Relaxed structures from a DFT study of these cases:
- an In vacancy with added 3 H near the interface of amorphous Al2O3 on bixbyite In2O3(001)
- an In vacancy near the interface of amorphous Al2O3 on bixbyite In2O3(001)

They can include metastable forms and reference structures, such as a clean host or a free molecule. Learned potentials proposed many of the starting structures, and made any amorphous part.

A periodic cell (Al44H3In47O138), relaxed in r2SCAN:
232
Lattice="10.1571 0 0 0 10.1571 0 0 0 26.5713" pbc="T T T"
O 6.56 4.007 0.126
O 1.955 4.531 0.192
O 3.87 9.409 0.329
In 2.65 7.712 0.917
In 0.093 4.94 1.021
In 7.881 2.662 1.137
In 7.591 7.708 1.132
In 0.208 9.785 1.063
In 5.269 0.528 1.248
In 2.713 2.801 1.173
In 5.3 5.388 1.178
O 9.314 1.204 2.087
O 1.186 6.404 2.129
O 6.308 9.064 2.124
O 4.2 4.003 2.225
O 3.992 6.757 2.298
O 1.718 9.124 2.404
O 3.652 1.321 2.523
O 8.766 4.118 2.475
O 6.764 6.288 2.495
O 9.068 8.615 2.462
O 6.497 1.703 2.622
O 1.383 3.607 2.639
In 7.827 0.091 3.313
In 2.655 5.216 3.297
In 0.487 7.732 3.642
In 5.518 7.718 3.64
In 4.913 2.655 3.746
In 9.991 2.659 3.657
In 2.665 0.139 3.961
In 7.801 5.206 4.031
O 4.018 8.708 4.729
O 8.75 1.257 4.841
O 1.362 1.7 4.823
O 6.452 3.658 4.802
O 9.118 6.784 4.809
O 6.799 9.162 4.843
O 3.659 4.122 4.91
O 1.744 6.333 4.874
O 6.338 6.418 5.222
O 1.267 9.098 5.194
O 4.099 1.316 5.265
O 9.227 4.017 5.255
In 0.17 0.491 6.193
In 2.698 2.688 6.231
In 7.786 2.681 6.206
In 5.244 4.874 6.221
In 0.173 5.565 6.221
In 2.701 7.774 6.186
In 7.765 7.754 6.202
In 5.246 9.954 6.182
O 9.201 9.107 7.136
O 6.338 1.357 7.166
O 1.288 4.046 7.249
O 4.14 6.441 7.17
O 6.811 4.115 7.537
O 3.669 9.2 7.532
O 1.729 1.278 7.586
O 9.133 1.696 7.59
O 8.776 6.368 7.593
O 1.379 6.817 7.625
O 6.438 8.745 7.612
O 4.043 3.652 7.683
In 7.769 0.176 8.37
In 2.733 5.26 8.381
In 4.903 7.792 8.734
In 10.019 7.839 8.703
In 0.476 2.68 8.774
In 5.604 2.692 8.79
In 2.727 0.18 9.102
In 7.847 5.178 9.079
O 9.089 3.618 9.766
O 6.486 6.814 9.814
O 6.824 1.26 9.936
O 3.67 6.376 9.936
O 1.38 8.771 9.872
O 8.774 9.239 9.892
O 4.038 1.74 9.965
O 1.835 4.098 10.007
O 6.404 4.054 10.304
O 9.286 6.518 10.35
O 4.138 9.139 10.312
O 1.29 1.377 10.351
H 1.232 4.604 10.575
H 9.945 6.23 11.015
In 5.251 5.577 11.216
In 7.737 7.886 11.209
In 5.25 0.519 11.323
In 7.91 2.725 11.283
In 2.724 7.817 11.315
In 0.175 9.994 11.299
In 2.692 2.615 11.453
H 7.728 5.42 12.079
O 4.192 4.028 12.195
O 1.336 6.472 12.299
O 6.295 9.061 12.26
O 9.257 1.346 12.371
O 7.106 6.118 12.391
O 6.489 1.77 12.603
O 9.125 8.743 12.611
O 4.185 6.863 12.664
O 1.732 9.238 12.656
O 8.657 4.04 12.789
O 3.712 1.268 12.883
O 1.621 3.511 13.01
In 7.741 0.14 13.419
In 2.746 5.272 13.381
In 5.003 2.771 13.805
In 0.459 7.709 13.767
In 10.044 2.796 13.882
In 5.437 7.857 14.027
In 2.522 0.135 14.303
In 8.008 5.253 14.356
O 4.11 4.5 14.885
O 8.975 7.012 14.902
O 6.99 8.992 14.862
O 1.041 1.442 15.139
O 6.723 3.575 15.073
O 4.103 9.104 15.089
O 8.666 1.107 15.207
O 5.786 1.29 15.191
O 6.217 6.218 15.161
O 2.13 6.314 15.23
O 1.097 8.924 15.428
O 9.408 4.109 15.478
Al 7.262 2.013 15.791
Al 7.992 8.089 15.929
Al 10.114 0.199 16.111
Al 4.736 0.256 16.108
Al 5.823 4.749 16.074
O 3.322 1.259 16.337
Al 3.102 5.013 16.31
O 1.685 3.934 16.456
Al 1.717 7.394 16.639
Al 1.873 2.14 16.79
Al 0.132 4.801 16.813
O 9.113 9.061 16.927
O 4.598 4.104 17.193
O 7.378 4.905 17.301
O 0.209 6.533 17.258
O 6.981 7.653 17.31
O 5.628 10.018 17.533
O 0.575 1.117 17.567
O 7.338 2.097 17.555
O 3.058 6.303 17.576
O 1.429 8.596 17.984
Al 7.393 6.316 18.333
Al 9.836 8.117 18.338
Al 7.973 3.563 18.358
O 9.769 4.004 18.399
Al 5.848 8.459 18.466
O 2.377 2.82 18.558
Al 4.107 3.229 18.619
Al 6.532 0.884 18.718
O 4.173 8.256 18.959
O 5.897 6.505 19.214
Al 0.704 0.71 19.299
Al 3.807 6.439 19.295
Al 2.558 8.769 19.302
O 4.985 1.835 19.393
O 8.719 6.956 19.382
Al 1.058 3.59 19.515
O 6.826 9.424 19.558
O 9.72 9.499 19.638
O 6.889 3.934 19.684
O 4.169 4.593 19.725
O 2.402 0.288 19.794
O 7.681 1.445 20.054
O 2.173 7.253 20.099
O 0.241 2.172 20.225
Al 5.878 5.286 20.594
O 1.79 4.722 20.658
Al 8.201 9.862 20.666
Al 3.92 1.011 20.781
Al 6.48 2.575 20.909
O 4.372 6.367 21.197
Al 8.475 6.822 21.202
Al 1.536 6.327 21.442
O 3.075 2.432 21.537
Al 3.605 4.223 21.504
O 5.537 1.217 21.738
Al 9.288 2.283 21.653
O 7.234 5.721 21.675
O 5.425 3.933 21.777
O 7.835 8.399 21.786
O 3.722 9.488 21.773
O 9.975 6.179 21.929
O 9.13 0.543 22.049
O 7.767 2.997 22.08
Al 3.992 7.732 22.223
O 0.202 3.394 22.588
O 2.342 7.308 22.742
Al 1.886 2.805 22.932
O 1.46 0.935 22.952
Al 6.89 4.232 23.074
O 2.805 4.464 23.091
Al 2.913 10.144 23.193
Al 10.137 0.046 23.407
Al 9.927 4.989 23.355
Al 6.917 8.3 23.35
Al 5.705 1.178 23.482
O 5.197 7.76 23.529
O 0.097 8.536 23.931
O 6.878 10.018 23.993
O 4.082 0.904 24.123
O 8.402 4.691 24.117
O 6.089 5.392 24.147
O 6.149 2.726 24.158
O 7.935 7.37 24.419
O 0.862 5.842 24.485
Al 1.734 7.633 24.477
O 2.5 9.282 24.618
O 1.695 3 24.703
O 9.473 1.01 24.796
Al 4.841 6.368 24.905
Al 2.416 4.782 25.025
Al 7.476 5.783 25.244
O 3.13 6.763 25.338
Al 7.904 0.326 25.39
Al 9.438 7.752 25.383
Al 0.454 2.174 25.613
Al 5.327 3.22 25.631
O 4.211 4.597 25.572
Al 3.212 0.412 25.744
O 6.046 6.741 26.279
O 0.874 8.026 26.299
O 8.601 9.119 26.311
O 4.231 1.954 26.434
O 6.921 1.164 26.517
O 8.795 6.314 26.512
O 1.58 1.08 26.556
O 9.583 3.18 26.562

A periodic cell (Al44H3In47O138), relaxed in r2SCAN:
232
Lattice="10.1571 0 0 0 10.1571 0 0 0 26.5713" pbc="T T T"
O 6.477 4.041 0.123
O 1.952 4.539 0.253
O 3.869 9.49 0.341
In 2.667 7.784 0.94
In 7.867 2.708 1.109
In 0.077 4.978 1.069
In 7.592 7.77 1.13
In 0.203 9.846 1.055
In 5.28 0.591 1.24
In 2.696 2.81 1.221
In 5.336 5.449 1.249
O 9.305 1.255 2.083
O 1.186 6.454 2.138
O 6.301 9.113 2.125
O 4.188 4.054 2.227
O 3.997 6.81 2.327
O 1.708 9.184 2.404
O 3.649 1.359 2.535
O 8.732 4.152 2.475
O 6.785 6.355 2.517
O 9.063 8.67 2.465
O 6.491 1.757 2.618
O 1.359 3.652 2.669
In 7.814 0.136 3.317
In 2.643 5.263 3.313
In 0.469 7.777 3.649
In 9.964 2.694 3.672
In 5.513 7.778 3.661
In 4.901 2.694 3.758
In 2.649 0.178 3.978
In 7.787 5.242 4.053
O 3.994 8.747 4.741
O 1.336 1.729 4.827
O 6.434 3.696 4.812
O 9.099 6.824 4.821
O 8.727 1.294 4.851
O 3.642 4.156 4.91
O 1.72 6.373 4.882
O 6.781 9.204 4.853
O 6.317 6.452 5.229
O 1.241 9.133 5.199
O 4.078 1.353 5.272
O 9.201 4.051 5.265
In 0.14 0.518 6.208
In 2.666 2.722 6.232
In 7.756 2.712 6.226
In 5.22 4.912 6.232
In 0.147 5.603 6.237
In 2.671 7.808 6.202
In 7.738 7.783 6.219
In 5.213 9.983 6.201
O 6.31 1.382 7.173
O 1.257 4.075 7.243
O 4.114 6.475 7.173
O 9.169 9.134 7.151
O 3.637 9.226 7.54
O 1.694 1.306 7.585
O 9.093 1.721 7.611
O 6.782 4.143 7.551
O 8.737 6.386 7.612
O 1.34 6.851 7.638
O 6.4 8.761 7.62
O 4.008 3.686 7.671
In 7.731 0.182 8.386
In 2.708 5.295 8.385
In 9.958 7.855 8.733
In 0.441 2.71 8.775
In 5.544 2.722 8.786
In 4.876 7.808 8.767
In 2.673 0.186 9.104
In 7.802 5.209 9.118
O 9.067 3.652 9.809
O 6.464 6.822 9.841
O 6.752 1.27 9.924
O 3.981 1.751 9.943
O 3.648 6.391 9.941
O 1.323 8.79 9.879
O 8.707 9.247 9.925
O 1.799 4.114 9.973
O 1.224 1.384 10.346
O 6.359 4.067 10.309
O 4.082 9.156 10.317
O 9.266 6.546 10.4
H 1.211 4.628 10.549
H 9.994 6.377 11.048
In 7.815 2.681 11.21
In 5.175 0.553 11.335
In 5.243 5.603 11.295
In 2.659 7.819 11.306
In 7.684 7.855 11.298
In 0.108 10.016 11.316
In 2.639 2.62 11.433
O 4.114 4.027 12.141
H 9.368 4.562 12.132
O 1.184 6.469 12.254
O 6.254 9.159 12.252
O 9.171 1.395 12.384
O 6.436 1.856 12.615
O 6.805 6.381 12.617
O 9.077 8.796 12.647
O 8.686 4.116 12.657
O 4.013 6.865 12.677
O 1.676 9.236 12.656
O 3.657 1.28 12.87
O 1.417 3.549 12.859
In 2.624 5.254 13.318
In 7.652 0.166 13.448
In 4.921 2.785 13.839
In 0.41 7.727 13.772
In 10.028 2.716 13.942
In 5.483 7.753 13.938
In 7.855 5.37 14.203
In 2.561 0.06 14.299
O 3.845 4.34 14.772
O 8.916 7.029 14.88
O 6.956 8.983 14.891
O 4.149 9.042 15.022
O 1.068 1.387 15.111
O 6.716 3.603 15.075
O 8.681 1.153 15.206
O 5.801 1.265 15.186
O 2.059 6.287 15.211
O 9.341 4.195 15.311
O 6.1 6.184 15.278
O 1.096 8.891 15.445
Al 7.247 2.029 15.781
Al 7.989 8.11 15.956
Al 4.789 0.153 16.084
Al 10.14 0.177 16.106
Al 3.037 4.952 16.238
O 3.355 1.178 16.28
Al 5.997 4.756 16.251
O 1.6 3.869 16.399
Al 1.649 7.333 16.635
Al 1.918 2.091 16.737
Al 0.061 4.792 16.706
O 9.128 9.084 16.937
O 4.608 4.087 17.1
O 0.102 6.519 17.204
O 7.445 4.887 17.381
O 7.065 7.623 17.365
O 0.625 1.087 17.545
O 7.294 2.078 17.549
O 2.854 6.148 17.596
O 5.586 9.91 17.578
O 1.454 8.519 18.015
O 9.759 3.947 18.3
Al 7.993 3.489 18.403
Al 7.583 6.328 18.395
Al 9.861 8.137 18.365
O 2.439 2.785 18.47
Al 4.159 3.208 18.547
Al 5.853 8.311 18.574
Al 6.513 0.826 18.712
O 4.138 8.012 18.966
Al 0.749 0.711 19.28
Al 1.083 3.596 19.349
Al 2.591 8.728 19.339
O 5.009 1.828 19.376
Al 3.37 6.243 19.361
O 6.198 6.603 19.392
O 8.892 6.956 19.451
O 4.277 4.582 19.638
O 6.807 9.418 19.607
O 9.737 9.537 19.619
O 6.93 3.924 19.716
O 2.453 0.277 19.765
O 7.716 1.458 20.034
O 0.293 2.202 20.168
O 1.871 4.874 20.263
O 2.103 7.325 20.277
Al 5.935 5.327 20.59
Al 8.229 9.843 20.66
Al 3.931 1.027 20.767
Al 6.483 2.579 20.906
O 4.287 6.278 21.205
Al 8.56 6.793 21.251
Al 3.676 4.26 21.405
O 3.096 2.49 21.505
Al 9.255 2.28 21.557
Al 1.656 6.178 21.623
O 5.535 1.236 21.728
O 7.299 5.69 21.735
O 5.438 3.957 21.776
O 7.894 8.38 21.799
O 3.74 9.509 21.769
O 9.163 0.551 22.017
O 10.047 6.129 21.996
O 7.751 2.962 22.099
Al 3.988 7.733 22.186
O 0.144 3.401 22.501
O 2.497 4.692 22.699
Al 1.826 2.872 22.809
O 2.392 7.369 22.847
O 1.49 0.987 22.939
Al 6.931 4.251 23.076
Al 2.934 0.011 23.195
Al 6.94 8.305 23.339
Al 0.002 0.093 23.395
Al 9.951 4.968 23.395
Al 5.731 1.202 23.472
O 5.216 7.752 23.486
O 0.106 8.588 23.948
O 6.899 10.034 23.976
O 4.109 0.936 24.118
O 6.162 2.746 24.16
O 8.428 4.684 24.164
O 6.118 5.404 24.166
O 7.946 7.388 24.435
Al 1.752 7.721 24.527
O 1.659 3.164 24.594
O 0.847 5.893 24.556
O 2.493 9.368 24.651
O 9.491 1.071 24.778
Al 4.828 6.378 24.883
Al 2.326 4.886 25.133
O 4.108 4.605 25.309
Al 7.487 5.806 25.257
Al 7.924 0.367 25.37
O 3.131 6.83 25.435
Al 9.448 7.784 25.387
Al 0.467 2.269 25.567
Al 5.269 3.289 25.57
Al 3.227 0.49 25.742
O 6.018 6.752 26.285
O 0.875 8.09 26.321
O 8.608 9.161 26.302
O 4.22 2.027 26.427
O 1.592 1.189 26.522
O 6.942 1.187 26.514
O 8.788 6.353 26.539
O 9.587 3.241 26.553

A periodic cell (Al44H3In47O138), relaxed in r2SCAN:
232
Lattice="10.1571 0 0 0 10.1571 0 0 0 26.5713" pbc="T T T"
O 6.496 4.036 0.11
O 1.968 4.521 0.256
O 3.887 9.477 0.335
In 2.683 7.774 0.945
In 7.882 2.698 1.108
In 0.093 4.964 1.075
In 7.613 7.76 1.135
In 0.22 9.836 1.059
In 5.297 0.576 1.24
In 2.714 2.792 1.227
In 5.358 5.438 1.25
O 9.32 1.245 2.078
O 1.204 6.445 2.131
O 6.319 9.1 2.124
O 4.21 4.035 2.214
O 4.016 6.796 2.322
O 1.728 9.173 2.402
O 3.669 1.34 2.534
O 8.746 4.139 2.468
O 6.805 6.342 2.516
O 9.084 8.66 2.464
O 6.512 1.742 2.613
O 1.373 3.641 2.664
In 7.834 0.125 3.321
In 2.664 5.248 3.306
In 9.986 2.676 3.673
In 0.491 7.767 3.654
In 5.531 7.762 3.662
In 4.922 2.678 3.758
In 2.674 0.155 3.986
In 7.801 5.224 4.054
O 4.013 8.719 4.746
O 1.361 1.707 4.815
O 6.455 3.676 4.813
O 9.117 6.809 4.816
O 6.803 9.185 4.849
O 8.758 1.272 4.855
O 3.662 4.138 4.887
O 1.74 6.362 4.868
O 9.217 4.038 5.245
O 6.33 6.435 5.23
O 1.264 9.114 5.208
O 4.105 1.33 5.268
In 0.176 0.512 6.226
In 2.684 2.705 6.225
In 7.8 2.698 6.224
In 5.228 4.892 6.228
In 0.175 5.585 6.224
In 2.691 7.768 6.213
In 7.758 7.765 6.216
In 5.235 9.96 6.2
O 6.358 1.353 7.155
O 1.271 4.052 7.179
O 4.113 6.428 7.197
O 9.194 9.117 7.152
O 6.812 4.122 7.539
O 3.66 9.194 7.537
O 1.723 1.287 7.585
O 9.14 1.725 7.632
O 4.051 3.647 7.631
O 8.753 6.364 7.605
O 1.358 6.818 7.642
O 6.423 8.74 7.622
In 7.775 0.166 8.373
In 2.697 5.215 8.447
In 5.578 2.688 8.737
In 9.977 7.816 8.722
In 0.501 2.756 8.817
In 4.89 7.776 8.751
In 2.676 0.149 9.088
In 7.816 5.179 9.102
O 9.04 3.621 9.831
O 6.497 6.804 9.833
O 6.771 1.224 9.916
O 4.047 1.688 9.883
O 1.839 4.022 9.918
O 1.33 8.748 9.879
O 8.732 9.22 9.927
O 3.683 6.38 9.957
O 6.337 4.038 10.295
O 4.086 9.124 10.315
O 1.264 1.334 10.37
O 9.272 6.507 10.412
H 10.037 6.279 10.987
In 7.785 2.641 11.187
In 5.177 0.516 11.31
In 2.732 2.687 11.251
In 5.271 5.603 11.268
In 2.661 7.787 11.283
In 7.708 7.844 11.283
In 0.13 10.001 11.308
H 9.058 4.676 11.967
H 0.858 4.112 12.097
O 4.119 4.056 12.166
O 6.266 9.143 12.249
O 1.22 6.433 12.322
O 9.171 1.395 12.396
O 6.422 1.823 12.612
O 8.632 4.122 12.639
O 6.819 6.385 12.612
O 4.055 6.893 12.669
O 9.085 8.797 12.651
O 1.682 9.201 12.654
O 3.609 1.325 12.818
O 1.332 3.602 12.776
In 2.731 5.335 13.346
In 7.652 0.148 13.434
In 4.908 2.757 13.825
In 0.408 7.726 13.776
In 5.503 7.768 13.933
In 9.933 2.677 13.966
In 7.829 5.373 14.203
In 2.561 0.07 14.26
O 3.756 4.238 14.781
O 8.907 7.022 14.884
O 6.965 8.985 14.899
O 4.144 9.048 14.999
O 1.061 1.411 15.078
O 6.707 3.588 15.082
O 8.669 1.155 15.209
O 5.778 1.251 15.183
O 2.119 6.298 15.235
O 9.338 4.204 15.287
O 6.049 6.151 15.263
O 1.096 8.904 15.44
Al 7.217 2.008 15.786
Al 8.001 8.113 15.963
Al 4.766 0.142 16.086
Al 10.152 0.168 16.102
O 3.334 1.167 16.266
Al 6.008 4.743 16.269
Al 3.029 4.935 16.259
O 1.575 3.871 16.405
Al 1.914 2.098 16.729
Al 0.041 4.788 16.706
Al 1.664 7.322 16.652
O 9.133 9.087 16.941
O 4.606 4.085 17.1
O 0.103 6.516 17.192
O 7.46 4.878 17.38
O 7.066 7.606 17.354
O 0.63 1.085 17.531
O 7.279 2.068 17.547
O 2.841 6.125 17.62
O 5.576 9.895 17.573
O 1.462 8.512 18.019
O 9.751 3.938 18.296
Al 7.991 3.469 18.409
Al 7.596 6.323 18.396
Al 9.868 8.14 18.369
O 2.44 2.784 18.459
Al 4.161 3.2 18.552
Al 5.851 8.293 18.572
Al 6.504 0.811 18.711
O 4.138 7.995 18.966
Al 0.758 0.712 19.272
Al 1.084 3.6 19.34
Al 2.601 8.722 19.349
O 5.004 1.812 19.367
Al 3.342 6.217 19.381
O 6.208 6.593 19.387
O 8.903 6.955 19.448
O 4.28 4.566 19.646
O 6.813 9.405 19.596
O 9.743 9.54 19.613
O 6.925 3.915 19.71
O 2.459 0.275 19.758
O 7.715 1.45 20.02
O 0.299 2.203 20.16
O 1.868 4.893 20.233
O 2.104 7.332 20.294
Al 5.943 5.323 20.59
Al 8.234 9.839 20.656
Al 3.939 1.018 20.767
Al 6.496 2.572 20.908
O 4.294 6.268 21.206
Al 8.572 6.788 21.254
Al 3.702 4.248 21.416
O 3.109 2.485 21.502
Al 9.276 2.276 21.563
Al 1.664 6.172 21.633
O 5.547 1.228 21.724
O 7.311 5.683 21.726
O 5.455 3.949 21.779
O 7.903 8.377 21.794
O 3.747 9.502 21.762
O 9.174 0.546 22.009
O 10.055 6.121 21.999
O 7.768 2.958 22.091
Al 3.997 7.725 22.188
O 0.159 3.396 22.5
O 2.5 4.685 22.676
Al 1.839 2.865 22.808
O 1.5 0.979 22.929
O 2.406 7.36 22.854
Al 6.946 4.243 23.078
Al 2.943 0.002 23.193
Al 6.952 8.299 23.34
Al 0.013 0.085 23.391
Al 9.964 4.96 23.401
Al 5.744 1.192 23.471
O 5.228 7.748 23.482
O 0.118 8.58 23.944
O 6.915 10.028 23.972
O 4.12 0.928 24.11
O 6.175 2.739 24.152
O 8.439 4.675 24.162
O 6.132 5.401 24.158
O 7.959 7.378 24.43
Al 1.766 7.714 24.535
O 1.674 3.157 24.589
O 0.865 5.88 24.554
O 2.505 9.361 24.649
O 9.505 1.065 24.771
Al 4.841 6.367 24.883
Al 2.34 4.879 25.145
O 4.121 4.592 25.291
Al 7.496 5.797 25.26
Al 7.939 0.361 25.369
O 3.145 6.818 25.438
Al 9.459 7.778 25.387
Al 0.484 2.26 25.566
Al 5.282 3.278 25.567
Al 3.243 0.481 25.742
O 6.032 6.741 26.281
O 0.89 8.08 26.314
O 8.623 9.155 26.3
O 4.235 2.015 26.422
O 1.608 1.178 26.518
O 6.952 1.183 26.506
O 9.601 3.234 26.546
O 8.802 6.346 26.536

A periodic cell (Al44H3In47O138, charge +3, net moment 1 μB), relaxed in r2SCAN:
232
Lattice="10.1571 0 0 0 10.1571 0 0 0 26.5713" pbc="T T T"
O 9.682 3.191 -0.001
O 6.713 4.103 0.066
O 2.133 4.544 0.164
O 3.914 9.334 0.322
In 0.195 4.942 0.987
In 2.648 7.708 0.962
In 0.231 9.775 1.065
In 7.97 2.696 1.166
In 2.764 2.759 1.163
In 5.32 5.389 1.165
In 7.637 7.7 1.169
In 5.285 0.483 1.28
O 9.343 1.206 2.094
O 1.217 6.395 2.133
O 6.351 9.062 2.144
O 4.268 3.968 2.194
O 4.016 6.739 2.31
O 1.736 9.118 2.419
O 3.686 1.291 2.537
O 8.838 4.138 2.494
O 6.782 6.275 2.508
O 9.103 8.612 2.489
O 6.549 1.698 2.594
O 1.429 3.602 2.596
In 7.867 0.094 3.33
In 2.693 5.206 3.284
In 4.959 2.635 3.731
In 10.039 2.676 3.665
In 0.516 7.726 3.665
In 5.548 7.707 3.654
In 2.688 0.131 3.977
In 7.839 5.207 4.043
O 4.048 8.701 4.735
O 1.383 1.701 4.825
O 6.482 3.65 4.792
O 8.792 1.254 4.873
O 3.682 4.115 4.875
O 1.775 6.327 4.88
O 9.153 6.79 4.874
O 6.834 9.166 4.86
O 6.391 6.421 5.247
O 1.286 9.101 5.214
O 4.134 1.319 5.268
O 9.25 4.02 5.288
In 0.189 0.49 6.219
In 2.723 2.692 6.198
In 7.802 2.657 6.196
In 5.239 4.881 6.165
In 0.208 5.573 6.241
In 2.723 7.78 6.192
In 7.806 7.785 6.224
In 5.27 9.946 6.181
O 6.373 1.329 7.187
O 4.184 6.452 7.176
O 9.234 9.126 7.206
O 1.32 4.056 7.25
O 6.778 4.078 7.496
O 3.691 9.213 7.533
O 1.743 1.298 7.57
O 4.049 3.655 7.649
O 1.399 6.826 7.649
O 6.464 8.729 7.637
O 9.126 1.753 7.697
O 8.81 6.385 7.727
In 7.79 0.141 8.421
In 2.785 5.281 8.366
In 0.534 2.714 8.737
In 5.562 2.655 8.747
In 4.916 7.824 8.756
In 10.057 7.82 8.792
In 7.584 5.26 8.964
In 2.734 0.215 9.076
O 9.143 3.912 9.795
O 6.841 1.299 9.944
O 3.703 6.409 9.944
O 6.526 6.843 9.898
O 1.369 8.887 9.85
O 4.01 1.771 9.965
O 1.846 4.174 9.991
O 8.742 9.127 9.966
O 6.364 4.069 10.281
H 9.635 4.606 10.284
O 4.128 9.178 10.3
O 1.226 1.454 10.35
H 1.427 4.807 10.599
O 9.851 6.473 10.838
In 2.674 7.881 11.241
In 7.777 2.738 11.267
In 5.229 5.613 11.322
In 0.119 10.055 11.322
In 5.183 0.567 11.354
In 7.724 7.851 11.399
In 2.647 2.668 11.45
O 0.818 6.624 11.834
O 4.133 4.052 12.218
H 9.298 4.791 12.196
O 6.241 9.165 12.264
O 9.175 1.483 12.356
O 6.41 1.877 12.622
O 8.666 4.209 12.649
O 6.746 6.402 12.646
O 1.672 9.205 12.64
O 3.882 6.868 12.687
O 9.064 8.893 12.691
O 1.404 3.696 12.836
O 3.615 1.317 12.88
In 2.66 5.257 13.444
In 7.621 0.207 13.473
In 0.359 7.774 13.795
In 4.907 2.793 13.876
In 10.029 2.794 13.939
In 5.421 7.778 13.972
In 2.496 0.099 14.307
In 7.817 5.39 14.261
O 3.877 4.394 14.883
O 1.76 6.514 14.909
O 8.843 7.074 14.87
O 6.887 9.019 14.895
O 4.092 9.081 15.028
O 1.039 1.486 15.121
O 6.696 3.621 15.073
O 8.652 1.178 15.189
O 5.781 1.303 15.173
O 9.332 4.217 15.338
O 6.044 6.189 15.295
O 1.027 9.026 15.419
Al 7.234 2.052 15.796
Al 7.939 8.157 15.948
Al 4.748 0.209 16.067
Al 10.089 0.23 16.115
O 3.323 1.239 16.288
Al 5.982 4.751 16.27
O 1.611 3.933 16.411
Al 3.16 4.796 16.434
Al 1.637 7.371 16.548
Al 1.869 2.122 16.767
Al 0.044 4.807 16.753
O 9.075 9.114 16.932
O 4.652 4.025 17.202
O 0.132 6.535 17.2
O 7.011 7.64 17.343
O 7.45 4.887 17.366
O 2.995 6.259 17.416
O 5.623 9.998 17.517
O 0.573 1.128 17.563
O 7.304 2.112 17.551
O 1.406 8.554 17.93
Al 9.815 8.131 18.321
Al 7.997 3.507 18.436
O 9.771 3.981 18.367
Al 7.438 6.321 18.378
O 2.392 2.844 18.504
Al 5.842 8.438 18.463
Al 6.519 0.864 18.706
Al 4.128 3.18 18.655
O 4.147 8.198 18.88
O 5.909 6.488 19.211
Al 2.538 8.746 19.238
Al 0.7 0.712 19.299
Al 3.775 6.419 19.269
O 4.984 1.799 19.398
O 8.747 6.951 19.419
Al 1.058 3.588 19.485
O 6.803 9.419 19.571
O 9.718 9.504 19.623
O 6.873 3.94 19.705
O 4.151 4.59 19.698
O 2.403 0.264 19.755
O 7.687 1.461 20.015
O 2.165 7.217 20.048
O 0.249 2.18 20.226
Al 5.865 5.296 20.606
O 1.784 4.702 20.654
Al 8.206 9.866 20.651
Al 3.914 0.978 20.78
Al 6.481 2.566 20.91
O 4.362 6.363 21.176
Al 8.467 6.807 21.23
Al 1.508 6.314 21.414
O 3.068 2.409 21.521
Al 3.587 4.206 21.491
O 5.546 1.197 21.726
Al 9.295 2.292 21.665
O 7.184 5.748 21.738
O 5.404 3.927 21.775
O 7.872 8.405 21.788
O 3.711 9.481 21.759
O 9.958 6.146 21.945
O 9.126 0.55 22.043
O 7.769 3.019 22.064
Al 3.972 7.73 22.183
O 0.199 3.375 22.634
O 2.322 7.296 22.709
Al 1.892 2.779 22.935
O 1.464 0.908 22.975
Al 6.837 4.214 23.081
O 2.82 4.437 23.087
Al 2.913 10.114 23.198
Al 6.98 8.321 23.342
Al 10.124 0.034 23.405
Al 9.888 4.969 23.379
Al 5.711 1.149 23.461
O 5.232 7.816 23.478
O 0.071 8.521 23.947
O 6.904 10.019 24.006
O 4.101 0.858 24.131
O 6.185 2.694 24.127
O 8.326 4.697 24.123
O 5.923 5.328 24.256
O 0.86 5.803 24.494
O 7.878 7.318 24.459
Al 1.723 7.579 24.461
O 2.539 9.206 24.612
O 1.75 2.975 24.711
O 9.489 1.014 24.805
Al 2.48 4.762 24.945
Al 4.922 6.662 24.865
O 3.19 6.646 25.238
Al 7.91 0.374 25.396
Al 7.44 5.683 25.363
Al 9.406 7.743 25.392
Al 0.508 2.145 25.602
O 4.306 4.371 25.606
Al 3.244 0.346 25.742
Al 5.543 3 25.728
O 6.034 6.792 26.308
O 0.889 7.986 26.297
O 8.585 9.15 26.33
O 6.887 1.339 26.43
O 4.284 1.863 26.472
O 8.808 6.305 26.541
O 1.622 1.038 26.552
